Crystal record: FrMnBr2Cl (Cmcm)

FrMnBr2Cl was derived from FrMnCl3 (P63/mmc; itself a constructed crystal) by replacing 66.7% of the Cl by Br in an ordered pattern.

We optimised the atoms and lattice with plane-wave HSE06 in our DFT code, keeping the symmetry. We then ran vdW-DF-cx+U+SOC (VASP; U = 3.9 eV on Mn d) on the result. For comparison we relaxed it with r2SCAN (our DFT code).

Computing times, on virtual CPUs of a shared AMD EPYC server
Method | k-points | One run
HSE06 (our DFT code) | 2×2×3 | 66 s on 2 CPUs
r2SCAN (our DFT code) | 4×4×5 | 72 s on 2 CPUs
vdW-DF-cx+U+SOC (VASP) | 4×4×5 | not given
r2SCAN+rVV10 (our DFT code) | 4×4×5 | 50 s on 2 CPUs
MGGAC (VASP) | 4×4×5 | not given
DD-PBE0 (our DFT code) | 3×3×3 | 55 s on 4 CPUs
One run is the wall time to compute the 10-atom cell from scratch, at fixed geometry with those k-points, plus any analysis of its bands, orbitals and charges, which differs between methods. One run of DD-PBE0 (our DFT code) leaves out the run for its permittivity. Semilocal runs correct the energies, forces and stresses of HSE06 (our DFT code) for a coarse k-mesh, and a single run's time leaves them out.

The formation energy's elemental references include the Br2 molecule and antiferromagnetic fcc Mn. The HSE06 k-mesh is coarse, which can put its gap about 0.05 eV off. Bulk FrMnBr2Cl was computed with parallel spins. At its relaxed geometry under PBEsol, the lower of two antiparallel starts ends about 70 meV per magnetic atom lower, so the moment, gap and stability given are not the ground state's.

Property | HSE06 | r2SCAN | vdW-DF-cx+U+SOC
Band gap (eV) | 4.02 | 2.37 | 3.16
Formation energy (eV/atom) | −1.710 | −1.790 | n/a
Spin moment per atom (μB) | 1.00 | 1.00 | 1.00
Volume per atom (Å³) | 34.24 | 33.02 | n/a
Harmonic-mean electron mass (m_e) | n/a | 1.590 | n/a

PBEsol in our DFT code disagrees on the band gap, giving 0.93 eV. The hybrid DD-PBE0 in our DFT code disagrees on the band gap, giving 5.39 eV.

At 0 K, HSE06 finds no imaginary vibration at the zone centre, though PBEsol in our DFT code finds almost no stiffness against one strain.

data_FrMnBr2Cl
_symmetry_space_group_name_H-M 'Cmcm'
_symmetry_Int_Tables_number 63
_cell_length_a 7.801
_cell_length_b 13.449
_cell_length_c 6.527
_cell_angle_alpha 90
_cell_angle_beta 90
_cell_angle_gamma 90
loop_
_atom_site_label
_atom_site_fract_x
_atom_site_fract_y
_atom_site_fract_z
Br1 0.2623 0.4159 0.25
Cl1 0 0.1429 0.25
Mn1 0 0 0
Fr1 0 0.6643 0.25